Relaxed point defects in TaW2B4 (Immm)

Each is one defect in a periodic cell, named by the atoms that it adds and removes. Nearby atoms may have rearranged, and its site needn't be the most stable one. Unless it was free, the lattice is the bulk crystal's, which may come from another functional.

One interstitial H atom (B16HTa4W8), relaxed in r2SCAN with the lattice free:
29
Lattice="0.0002 6.4138 -0.0033 6.1667 -3.2067 0.0021 13.8747 -1.5998 -7.0121" pbc="T T T"
B 12.32 -0.024 -6.113
B 15.403 -0.025 -6.102
B 12.313 3.176 -6.114
B 15.403 3.176 -6.134
B 13.86 0 -5.178
B 13.857 3.16 -5.2
B 10.782 -0.026 -5.141
B 10.775 3.181 -5.123
W 12.312 -1.631 -4.456
W 9.245 1.554 -4.469
W 9.236 4.802 -4.451
W 12.319 1.578 -4.438
H 7.699 1.571 -3.471
W 10.771 -3.23 -2.611
W 7.694 -0.128 -2.568
W 10.772 -0.031 -2.612
W 7.698 3.28 -2.576
B 6.128 -1.635 -1.897
B 9.256 -1.633 -1.884
B 6.149 1.575 -1.894
B 9.238 1.573 -1.887
B 7.696 1.576 -0.961
B 4.604 -1.63 -0.939
B 7.697 -1.632 -0.886
B 4.615 1.574 -0.938
Ta 3.073 -0.029 -0.015
Ta 6.149 -0.032 -0.019
Ta 3.075 3.178 -0.016
Ta 6.146 3.18 -0.026
